Relaxed structures from a DFT study of interstitial Cu at the Frank partial of interstitial type in Si (Fd-3m)

They can include metastable forms and reference structures, such as a clean host or a free molecule. Learned potentials proposed many of the starting structures, and made any amorphous part.

The defect in the dipole's cell (CuSi624, charge -1), relaxed in r2SCAN:
625
Lattice="20.0514 -20.3168 -0.0005 20.2121 20.3168 -0.0013 0 0 15.3992" pbc="T T T"
Si 25.355 -12.414 0.017
Si 25.371 -10.076 0.048
Si 18.646 -9.765 0.022
Si 14.145 -9.119 0.013
Si 20.893 -9.03 0.036
Si 14.155 -6.737 0.047
Si 30.129 4.403 0.007
Si 25.587 6.805 0.045
Si 18.809 9.021 0.033
Si 25.596 9.197 0.006
Si 21.057 9.774 0.016
Si 14.327 10.049 0.048
Si 14.332 12.395 0.011
Si 27.657 -9.56 0.087
Si 27.652 -7.187 0.092
Si 20.917 -6.684 0.07
Si 29.925 -6.645 0.075
Si 23.192 -6.022 0.083
Si 16.39 -5.881 0.066
Si 29.927 -4.284 0.088
Si 23.235 -3.657 0.112
Si 16.404 -3.505 0.113
Si 25.514 -2.988 0.129
Si 11.809 -2.801 0.122
Si 18.685 -2.733 0.117
Si 21.075 2.748 0.117
Si 28.109 3.201 0.103
Si 23.359 3.53 0.108
Si 16.472 3.601 0.13
Si 23.359 5.915 0.062
Si 16.512 5.976 0.091
Si 9.785 6.546 0.123
Si 18.792 6.668 0.071
Si 12.052 7.123 0.107
Si 12.048 9.499 0.084
Si 25.44 -0.574 0.202
Si 18.743 -0.362 0.182
Si 21.026 0.375 0.178
Si 14.183 2.89 0.16
Si 9.763 4.153 0.172
Si 14.189 0.472 0.274
Si 27.733 -0.598 0.427
Si 11.924 -0.292 0.427
Si 29.271 1.178 0.546
Si 8.285 -1.33 1.474
Si 5.996 -1.13 1.601
Si 33.424 1.172 1.616
Si 33.537 -1.084 1.722
Si 5.938 1.129 1.657
Si 3.825 1.953 1.746
Si 37.762 1.98 1.747
Si 22.054 18.354 1.739
Si 19.702 -19.146 1.76
Si 6.384 -4.75 1.846
Si 8.505 -3.621 1.846
Si 35.687 -1.907 1.761
Si 22.117 16.013 1.839
Si 19.902 19.161 1.761
Si 24.114 -16.067 1.874
Si 17.55 -15.993 1.854
Si 19.746 -15.205 1.865
Si 26.445 -13.265 1.941
Si 13.105 -13.132 1.901
Si 19.752 -12.874 1.905
Si 15.286 -12.192 1.91
Si 21.989 -12.152 1.921
Si 15.29 -9.839 1.939
Si 10.821 -9.534 1.906
Si 10.866 -7.163 1.898
Si 33.301 -4.728 1.88
Si 35.587 -4.225 1.862
Si 31.139 1.546 1.938
Si 6.361 4.73 1.9
Si 33.356 4.87 1.899
Si 28.86 7.274 1.916
Si 22.21 9.035 1.943
Si 28.896 9.642 1.91
Si 24.435 9.903 1.927
Si 17.703 12.156 1.913
Si 24.436 12.26 1.89
Si 19.936 12.888 1.896
Si 26.618 13.244 1.873
Si 13.241 13.257 1.931
Si 19.923 15.221 1.855
Si 28.746 -10.465 2.017
Si 22.017 -9.817 1.957
Si 24.294 -9.197 1.976
Si 17.518 -9.002 1.953
Si 31 -7.534 2.01
Si 24.329 -6.835 2.002
Si 17.536 -6.642 1.989
Si 26.612 -6.22 2.019
Si 12.991 -6.008 1.976
Si 19.799 -5.878 2
Si 26.719 -3.818 2.027
Si 12.981 -3.578 2.037
Si 19.841 -3.514 2.036
Si 29.017 -3.17 2.011
Si 22.134 -2.796 2.043
Si 15.245 -2.728 2.046
Si 24.546 2.743 2.018
Si 19.916 3.528 2.036
Si 26.8 3.661 2.04
Si 31.22 3.856 2.008
Si 19.939 5.893 1.998
Si 26.748 6.089 1.981
Si 13.121 6.194 2.036
Si 22.203 6.671 1.981
Si 15.401 6.82 2.011
Si 8.7 7.476 2.033
Si 15.418 9.184 1.975
Si 17.692 9.819 1.954
Si 10.964 10.412 2.012
Si 22.191 -0.414 2.105
Si 24.479 0.338 2.144
Si 17.596 0.423 2.112
Si 17.623 2.798 2.056
Si 10.801 3.149 2.131
Si 13.083 3.79 2.075
Si 15.325 -0.336 2.171
Cu 28.91 -0.85 2.39
Si 10.878 0.715 2.428
Si 8.818 -0.063 3.336
Si 5.012 -1.917 3.548
Si 34.553 1.949 3.524
Si 36.722 1.182 3.647
Si 7.141 1.596 3.577
Si 20.728 -18.344 3.686
Si 32.431 -1.577 3.701
Si 2.853 -1.155 3.652
Si 36.771 -1.135 3.663
Si 30.689 0.047 3.66
Si 2.817 1.156 3.668
Si 18.867 18.363 3.679
Si 20.824 -16.003 3.784
Si 23.043 -15.269 3.802
Si 16.477 -15.219 3.794
Si 23.079 -12.957 3.842
Si 16.439 -12.894 3.827
Si 18.652 -12.092 3.836
Si 11.966 -10.183 3.839
Si 7.577 -7.669 3.808
Si 9.714 -6.513 3.812
Si 5.175 -4.204 3.761
Si 9.731 -4.128 3.796
Si 32.232 -3.888 3.822
Si 7.448 3.877 3.821
Si 34.524 4.243 3.799
Si 32.137 7.779 3.83
Si 27.747 10.289 3.835
Si 21.053 12.116 3.824
Si 23.264 12.93 3.811
Si 16.608 12.964 3.831
Si 16.622 15.282 3.785
Si 23.219 15.251 3.769
Si 18.838 16.018 3.772
Si 25.36 -12.405 3.866
Si 25.381 -10.064 3.898
Si 18.663 -9.749 3.872
Si 27.666 -9.542 3.938
Si 14.129 -9.135 3.867
Si 20.914 -9.004 3.885
Si 27.669 -7.164 3.942
Si 14.147 -6.747 3.9
Si 20.95 -6.65 3.918
Si 23.234 -5.965 3.927
Si 16.384 -5.886 3.917
Si 29.928 -4.216 3.941
Si 25.617 -2.89 3.949
Si 23.372 3.527 3.94
Si 29.956 4.327 3.895
Si 23.36 5.913 3.907
Si 16.513 5.976 3.939
Si 18.792 6.668 3.919
Si 29.982 6.681 3.87
Si 25.584 6.819 3.9
Si 18.81 9.02 3.881
Si 25.593 9.208 3.861
Si 12.048 9.502 3.935
Si 21.057 9.774 3.864
Si 14.328 10.05 3.896
Si 14.332 12.396 3.856
Si 29.934 -6.598 3.956
Si 23.307 -3.583 3.953
Si 16.403 -3.508 3.962
Si 11.808 -2.8 3.972
Si 18.685 -2.734 3.964
Si 25.743 -0.463 4.034
Si 18.747 -0.363 4.025
Si 21.032 0.374 4.014
Si 21.084 2.748 3.957
Si 14.183 2.888 4.008
Si 27.953 2.912 3.998
Si 16.473 3.601 3.978
Si 9.764 4.153 4.022
Si 9.786 6.546 3.973
Si 12.053 7.124 3.957
Si 14.187 0.471 4.122
Si 28.075 0.416 4.221
Si 11.921 -0.292 4.276
Si 8.281 -1.328 5.325
Si 5.991 -1.13 5.451
Si 5.934 1.129 5.506
Si 33.674 1.164 5.485
Si 31.393 1.389 5.476
Si 19.701 -19.144 5.601
Si 35.818 -1.944 5.61
Si 33.714 -1.1 5.568
Si 3.821 1.953 5.593
Si 37.761 1.983 5.582
Si 22.048 18.356 5.583
Si 19.894 19.16 5.601
Si 24.115 -16.067 5.723
Si 17.564 -15.991 5.708
Si 19.758 -15.203 5.717
Si 13.091 -13.177 5.744
Si 10.863 -7.162 5.75
Si 6.381 -4.746 5.698
Si 33.326 -4.742 5.738
Si 35.616 -4.248 5.718
Si 8.503 -3.619 5.697
Si 31.195 3.701 5.748
Si 6.362 4.731 5.748
Si 33.317 4.813 5.725
Si 24.433 12.263 5.743
Si 19.937 12.888 5.744
Si 26.614 13.247 5.727
Si 19.923 15.22 5.701
Si 22.117 16.015 5.686
Si 26.447 -13.263 5.789
Si 19.76 -12.871 5.755
Si 15.275 -12.211 5.755
Si 21.995 -12.146 5.77
Si 15.285 -9.854 5.786
Si 22.022 -9.81 5.806
Si 10.815 -9.534 5.762
Si 24.299 -9.187 5.823
Si 17.515 -9.007 5.799
Si 17.537 -6.645 5.835
Si 12.988 -6.01 5.827
Si 19.803 -5.876 5.844
Si 19.938 5.892 5.845
Si 26.733 6.089 5.838
Si 22.201 6.668 5.828
Si 28.829 7.295 5.792
Si 22.208 9.034 5.792
Si 15.42 9.184 5.822
Si 28.885 9.657 5.774
Si 17.693 9.819 5.801
Si 24.431 9.906 5.782
Si 17.704 12.157 5.759
Si 13.254 13.247 5.786
Si 28.75 -10.462 5.865
Si 31.009 -7.53 5.861
Si 24.328 -6.822 5.851
Si 26.61 -6.21 5.866
Si 26.656 -3.797 5.889
Si 12.979 -3.579 5.887
Si 19.847 -3.511 5.878
Si 28.929 -3.145 5.909
Si 22.144 -2.786 5.879
Si 15.243 -2.729 5.893
Si 22.209 -0.41 5.923
Si 24.513 0.344 5.933
Si 24.516 2.749 5.88
Si 17.624 2.797 5.902
Si 19.918 3.527 5.879
Si 26.753 3.651 5.897
Si 13.085 3.786 5.923
Si 13.123 6.189 5.883
Si 15.402 6.819 5.86
Si 8.701 7.479 5.883
Si 10.968 10.413 5.866
Si 15.323 -0.338 6.017
Si 17.594 0.422 5.954
Si 10.801 3.147 5.981
Si 28.833 -0.679 6.285
Si 10.875 0.714 6.278
Si 8.813 -0.061 7.187
Si 30.852 0.081 7.286
Si 5.004 -1.913 7.398
Si 7.133 1.596 7.428
Si 34.648 1.956 7.429
Si 20.723 -18.344 7.534
Si 32.53 -1.577 7.493
Si 2.842 -1.156 7.503
Si 36.817 -1.139 7.534
Si 2.812 1.156 7.516
Si 36.795 1.176 7.519
Si 18.902 18.357 7.544
Si 20.83 -16.004 7.636
Si 16.471 -15.217 7.636
Si 5.172 -4.2 7.612
Si 9.729 -4.128 7.646
Si 34.516 4.247 7.635
Si 16.639 15.27 7.643
Si 23.217 15.255 7.619
Si 18.852 16.013 7.626
Si 23.047 -15.269 7.652
Si 23.082 -12.956 7.691
Si 16.438 -12.894 7.673
Si 25.362 -12.403 7.714
Si 18.651 -12.094 7.683
Si 11.964 -10.203 7.682
Si 25.381 -10.061 7.745
Si 18.659 -9.753 7.72
Si 14.126 -9.145 7.712
Si 20.908 -9.01 7.733
Si 7.571 -7.664 7.665
Si 14.146 -6.754 7.746
Si 9.711 -6.513 7.664
Si 32.251 -3.874 7.658
Si 7.445 3.875 7.67
Si 29.969 4.21 7.683
Si 29.993 6.6 7.683
Si 32.13 7.751 7.668
Si 18.809 9.02 7.73
Si 25.585 9.203 7.715
Si 21.057 9.773 7.714
Si 14.332 10.043 7.747
Si 27.737 10.295 7.694
Si 21.052 12.116 7.674
Si 14.342 12.388 7.709
Si 23.261 12.935 7.661
Si 16.617 12.954 7.685
Si 27.668 -9.538 7.783
Si 27.665 -7.156 7.787
Si 20.937 -6.659 7.767
Si 29.928 -6.575 7.786
Si 23.217 -5.976 7.778
Si 16.383 -5.889 7.763
Si 29.939 -4.169 7.806
Si 23.264 -3.599 7.81
Si 16.402 -3.511 7.808
Si 25.549 -2.894 7.823
Si 11.807 -2.801 7.822
Si 18.684 -2.736 7.806
Si 21.029 0.374 7.841
Si 21.067 2.748 7.811
Si 27.911 2.842 7.829
Si 23.345 3.526 7.8
Si 16.476 3.599 7.827
Si 23.348 5.912 7.761
Si 16.514 5.975 7.788
Si 9.786 6.542 7.821
Si 18.793 6.667 7.768
Si 25.572 6.809 7.757
Si 12.055 7.112 7.804
Si 12.053 9.485 7.777
Si 25.538 -0.468 7.938
Si 18.745 -0.364 7.862
Si 14.185 2.887 7.857
Si 9.762 4.15 7.871
Si 14.188 0.47 7.97
Si 11.921 -0.293 8.125
Si 27.784 0.308 8.123
Si 8.275 -1.327 9.175
Si 31.38 1.381 9.202
Si 5.985 -1.129 9.303
Si 33.664 1.161 9.331
Si 33.714 -1.103 9.425
Si 5.926 1.13 9.359
Si 3.809 1.951 9.447
Si 22.056 18.355 9.446
Si 19.724 -19.146 9.466
Si 8.501 -3.616 9.547
Si 35.82 -1.943 9.463
Si 37.793 1.983 9.457
Si 22.121 16.015 9.541
Si 19.905 19.16 9.472
Si 24.112 -16.07 9.575
Si 17.561 -15.991 9.553
Si 19.755 -15.204 9.564
Si 26.444 -13.267 9.637
Si 13.087 -13.185 9.586
Si 19.758 -12.873 9.603
Si 15.27 -12.217 9.6
Si 21.992 -12.151 9.618
Si 15.28 -9.86 9.633
Si 10.815 -9.547 9.605
Si 17.509 -9.013 9.647
Si 10.864 -7.171 9.595
Si 6.378 -4.741 9.55
Si 33.329 -4.742 9.583
Si 35.62 -4.248 9.564
Si 31.196 3.679 9.575
Si 6.359 4.728 9.598
Si 33.312 4.806 9.565
Si 28.844 7.243 9.615
Si 22.205 9.036 9.645
Si 28.893 9.621 9.607
Si 24.427 9.912 9.631
Si 17.708 12.152 9.615
Si 24.43 12.268 9.592
Si 19.94 12.886 9.597
Si 13.255 13.246 9.63
Si 26.61 13.255 9.58
Si 19.93 15.218 9.556
Si 28.747 -10.468 9.709
Si 22.015 -9.817 9.654
Si 24.292 -9.198 9.672
Si 31.013 -7.551 9.678
Si 24.314 -6.835 9.699
Si 17.528 -6.652 9.683
Si 26.595 -6.227 9.715
Si 12.988 -6.015 9.674
Si 19.79 -5.885 9.694
Si 26.628 -3.819 9.737
Si 12.98 -3.582 9.735
Si 19.823 -3.522 9.73
Si 22.109 -2.798 9.736
Si 15.244 -2.731 9.742
Si 24.488 2.74 9.74
Si 19.916 3.526 9.738
Si 26.746 3.607 9.747
Si 19.936 5.892 9.699
Si 26.735 6.057 9.681
Si 13.124 6.186 9.734
Si 22.198 6.67 9.684
Si 15.403 6.816 9.71
Si 8.699 7.473 9.729
Si 15.422 9.179 9.674
Si 17.695 9.815 9.654
Si 10.968 10.398 9.694
Si 28.907 -3.183 9.768
Si 22.123 -0.42 9.789
Si 24.377 0.338 9.822
Si 17.595 0.421 9.799
Si 17.623 2.797 9.756
Si 10.801 3.146 9.83
Si 13.085 3.785 9.773
Si 15.324 -0.339 9.864
Si 28.801 -0.733 10.093
Si 10.878 0.713 10.127
Si 8.816 -0.061 11.034
Si 30.827 0.101 11.019
Si 5.006 -1.913 11.255
Si 32.481 -1.58 11.325
Si 7.136 1.596 11.275
Si 34.628 1.953 11.281
Si 20.718 -18.347 11.407
Si 2.846 -1.154 11.364
Si 36.793 -1.14 11.399
Si 2.809 1.157 11.38
Si 36.777 1.174 11.37
Si 18.885 18.358 11.405
Si 20.819 -16.006 11.488
Si 23.039 -15.275 11.502
Si 16.471 -15.22 11.482
Si 23.073 -12.964 11.541
Si 16.436 -12.897 11.519
Si 18.647 -12.099 11.531
Si 11.963 -10.206 11.529
Si 7.578 -7.672 11.504
Si 9.714 -6.513 11.508
Si 5.172 -4.199 11.466
Si 9.731 -4.128 11.493
Si 32.238 -3.887 11.497
Si 7.446 3.876 11.52
Si 29.976 4.188 11.524
Si 34.517 4.247 11.477
Si 29.999 6.584 11.524
Si 32.13 7.748 11.511
Si 27.748 10.283 11.528
Si 21.052 12.116 11.528
Si 23.261 12.933 11.515
Si 16.614 12.956 11.536
Si 16.637 15.272 11.494
Si 23.217 15.254 11.474
Si 18.85 16.014 11.477
Si 25.355 -12.416 11.563
Si 25.37 -10.078 11.594
Si 18.653 -9.759 11.568
Si 27.656 -9.561 11.63
Si 14.125 -9.147 11.56
Si 20.9 -9.021 11.582
Si 27.65 -7.187 11.633
Si 14.144 -6.757 11.596
Si 20.923 -6.671 11.615
Si 29.93 -6.663 11.607
Si 23.199 -5.998 11.628
Si 16.38 -5.892 11.614
Si 29.944 -4.3 11.597
Si 23.353 5.915 11.614
Si 16.513 5.974 11.64
Si 18.792 6.667 11.622
Si 25.58 6.814 11.595
Si 18.808 9.02 11.585
Si 25.592 9.205 11.554
Si 12.05 9.493 11.624
Si 21.056 9.774 11.567
Si 14.331 10.043 11.595
Si 14.339 12.387 11.557
Si 23.237 -3.623 11.657
Si 16.396 -3.513 11.661
Si 25.519 -2.939 11.674
Si 11.81 -2.801 11.67
Si 18.675 -2.739 11.663
Si 18.721 -0.366 11.723
Si 20.993 0.372 11.714
Si 21.07 2.747 11.671
Si 27.918 2.795 11.674
Si 14.184 2.888 11.709
Si 23.357 3.531 11.669
Si 16.474 3.599 11.679
Si 9.763 4.151 11.72
Si 9.785 6.544 11.671
Si 12.053 7.117 11.652
Si 25.465 -0.512 11.763
Si 14.192 0.471 11.821
Si 27.698 0.217 11.916
Si 11.926 -0.292 11.974
Si 8.285 -1.328 13.023
Si 31.339 1.388 12.972
Si 5.996 -1.129 13.152
Si 5.938 1.13 13.209
Si 33.619 1.155 13.167
Si 19.688 -19.145 13.329
Si 35.761 -1.935 13.321
Si 33.637 -1.107 13.284
Si 3.825 1.952 13.298
Si 37.743 1.977 13.327
Si 22.045 18.357 13.3
Si 19.89 19.161 13.33
Si 24.113 -16.067 13.425
Si 17.543 -15.996 13.408
Si 19.741 -15.213 13.417
Si 13.095 -13.174 13.429
Si 15.276 -12.213 13.446
Si 10.865 -7.165 13.442
Si 6.384 -4.748 13.397
Si 33.324 -4.745 13.424
Si 35.612 -4.245 13.411
Si 8.505 -3.619 13.396
Si 31.211 3.69 13.427
Si 6.36 4.729 13.448
Si 33.321 4.814 13.404
Si 28.899 9.63 13.449
Si 24.436 12.261 13.441
Si 19.936 12.888 13.449
Si 26.617 13.245 13.424
Si 19.923 15.221 13.41
Si 22.116 16.016 13.393
Si 26.443 -13.266 13.489
Si 19.743 -12.884 13.455
Si 21.978 -12.168 13.469
Si 15.283 -9.855 13.482
Si 21.997 -9.838 13.505
Si 10.82 -9.537 13.451
Si 24.27 -9.231 13.521
Si 17.511 -9.012 13.497
Si 31.009 -7.554 13.542
Si 24.281 -6.88 13.548
Si 17.529 -6.651 13.534
Si 12.99 -6.01 13.524
Si 19.791 -5.887 13.547
Si 28.874 -3.434 13.521
Si 26.745 6.08 13.517
Si 22.2 6.672 13.535
Si 28.864 7.257 13.457
Si 22.209 9.036 13.495
Si 15.418 9.183 13.526
Si 17.692 9.819 13.506
Si 24.434 9.903 13.479
Si 17.703 12.157 13.468
Si 13.25 13.243 13.477
Si 28.746 -10.468 13.562
Si 26.555 -6.296 13.565
Si 26.576 -3.916 13.577
Si 12.98 -3.58 13.586
Si 19.826 -3.522 13.583
Si 22.113 -2.804 13.593
Si 15.245 -2.729 13.595
Si 22.127 -0.422 13.641
Si 24.529 2.744 13.601
Si 17.621 2.797 13.608
Si 19.912 3.527 13.59
Si 26.791 3.651 13.567
Si 13.084 3.789 13.624
Si 19.938 5.892 13.55
Si 13.121 6.193 13.584
Si 15.401 6.819 13.561
Si 8.698 7.474 13.58
Si 10.968 10.397 13.551
Si 28.671 -1.102 13.718
Si 15.324 -0.337 13.721
Si 24.385 0.338 13.671
Si 17.594 0.422 13.664
Si 10.801 3.148 13.681
Si 10.881 0.715 13.977
Si 30.589 -0.124 14.517
Si 8.821 -0.063 14.885
Si 5.014 -1.917 15.099
Si 7.143 1.597 15.127
Si 34.519 1.947 15.148
Si 20.728 -18.345 15.244
Si 32.366 -1.579 15.175
Si 2.856 -1.155 15.207
Si 2.818 1.156 15.222
Si 36.695 1.178 15.238
Si 20.821 -16.005 15.336
Si 16.449 -15.226 15.338
Si 5.175 -4.203 15.312
Si 9.733 -4.13 15.344
Si 32.219 -3.898 15.329
Si 36.754 -1.137 15.251
Si 34.485 4.246 15.339
Si 16.622 15.283 15.349
Si 23.219 15.252 15.32
Si 18.837 16.018 15.328
Si 18.855 18.364 15.256
Si 23.04 -15.273 15.353
Si 23.074 -12.962 15.392
Si 16.423 -12.902 15.374
Si 18.637 -12.105 15.384
Si 11.988 -10.153 15.379
Si 7.581 -7.676 15.354
Si 9.716 -6.516 15.359
Si 7.447 3.877 15.37
Si 30.075 6.729 15.382
Si 32.189 7.825 15.363
Si 27.751 10.279 15.377
Si 21.053 12.117 15.376
Si 23.264 12.931 15.361
Si 16.607 12.965 15.389
